Relaxed structures from a DFT study of one Zr atom on free-standing monolayer h-BN with a four-atom hole (one B and its three neighbours)

They can include metastable forms and reference structures, such as a clean host or a free molecule. Learned potentials proposed many of the starting structures, and made any amorphous part.

A slab (B35N33Zr, net moment 2 μB), relaxed in r2SCAN+rVV10:
69
Lattice="14.9964 0 0 -7.4982 12.9873 0 0 0 14" pbc="T T F"
Zr -0.001 0 0.001
N 2.253 1.302 0.012
N 12.741 1.302 0.012
N 4.922 1.424 0.008
N 7.497 1.443 0.008
N 10.072 1.424 0.008
B 3.609 2.084 0.01
B 11.385 2.084 0.009
B -0.999 2.173 0.018
B 0.997 2.173 0.019
B 6.212 2.151 0.006
B 8.782 2.151 0.006
N -1.212 3.607 0.027
N 1.209 3.607 0.028
N 3.693 3.552 0.013
N 6.232 3.599 0.005
N 8.762 3.599 0.004
N 11.3 3.552 0.012
B -2.47 4.309 0.024
B 2.468 4.309 0.025
B 4.968 4.305 0.01
B 7.497 4.329 0.004
B 10.026 4.305 0.009
B -0.001 4.368 0.034
N -2.498 5.762 0.031
N -0.001 5.795 0.043
N 2.495 5.762 0.033
N 4.998 5.772 0.015
N 7.497 5.79 0.006
N 9.996 5.772 0.013
B -3.749 6.495 0.024
B -1.254 6.498 0.041
B 1.252 6.498 0.042
B 3.746 6.495 0.026
B 6.253 6.531 0.01
B 8.741 6.531 0.009
N -3.757 7.944 0.027
N -1.252 7.936 0.044
N 1.249 7.936 0.046
N 3.755 7.944 0.03
N 6.268 8.012 0.012
N 8.726 8.012 0.011
B -5.003 8.695 0.019
B -2.498 8.653 0.035
B -0.001 8.658 0.045
B 2.496 8.653 0.038
B 5 8.695 0.021
B 7.497 8.818 0.01
N -4.981 10.136 0.019
N -2.481 10.09 0.032
N -0.001 10.102 0.04
N 2.478 10.09 0.035
N 4.979 10.136 0.022
N 7.497 10.384 0.011
B -3.717 10.803 0.023
B -1.245 10.823 0.032
B 1.243 10.823 0.033
B 3.714 10.803 0.026
B -6.116 11.036 0.014
B 6.114 11.036 0.016
N -3.771 12.232 0.017
N 3.768 12.232 0.019
N -1.261 12.268 0.022
N 1.259 12.268 0.023
B -5.118 12.765 0.013
B 5.116 12.765 0.014
B -2.534 12.971 0.016
B -0.001 12.985 0.017
B 2.531 12.971 0.016
